Computed properties of CaCdAsI (Pmm2)

CaCdAsI was derived from SrZnAsI (Pmm2; itself a randomly generated crystal) by replacing Sr by Ca, then replacing Zn by Cd.

We optimised the atoms and lattice with plane-wave PBEsol in VASP, keeping the symmetry. We then ran the hybrid HSE06@PBE (GPAW) and MS2 (GPAW) on the result. For comparison we relaxed it with the machine-learned potential PET-MAD-S 1.6.

Computing times, on virtual CPUs of a shared server
Method | k-points | One run
PBEsol (VASP) | 7×7×5 | not given
MS2 (GPAW) | 7×7×5 | 2.7 min on 2 CPUs
HSE06@PBE (GPAW) | 4×4×3 | 80 s on 2 CPUs
PET-MAD-S 1.6 | n/a | under 1 s on 1 CPU
One run is the wall time to compute the 4-atom cell from scratch, at fixed geometry with those k-points, plus any analysis of its bands, orbitals and charges, which differs between methods.

Spin-orbit coupling is left out of the properties listed below, though the crystal holds I. The formation energy's elemental references include the I2 molecule.

{"space_group": "Pmm2 (No. 25)", "abc_angstrom": [4.586, 4.878, 6.66], "angles": [90, 90, 90], "sites": [["Cd", "1a", 0, 0, 0.4971], ["As", "1c", 0.5, 0, 0.3329], ["Ca", "1d", 0.5, 0.5, 0.1212], ["I", "1b", 0, 0.5, 0.8126]]}

Ca has 2 As at 2.82 and 2 I at 3.08 Å.

Property | Method and value
Band gap (eV) | PBEsol gives 1.03, HSE06@PBE gives 1.72, MS2 gives 1.41
Formation energy (eV/atom) | PBEsol gives −0.722, PET-MAD-S 1.6 gives −0.905
Volume per atom (Å³) | PBEsol gives 37.25, PET-MAD-S 1.6 gives 38.24
Bulk modulus (GPa) | PBEsol gives 24, PET-MAD-S 1.6 gives 23
Harmonic-mean electron mass (m_e) | PBEsol gives 0.210
Shear modulus (GPa) | PBEsol gives 4, PET-MAD-S 1.6 gives 5
Highest TO phonon at Γ (cm⁻¹) | PBEsol gives 238, PET-MAD-S 1.6 gives 247

In PBEsol the gap is indirect; the valence edge is mainly As p.

At 0 K, PBEsol finds no imaginary vibration at the zone centre.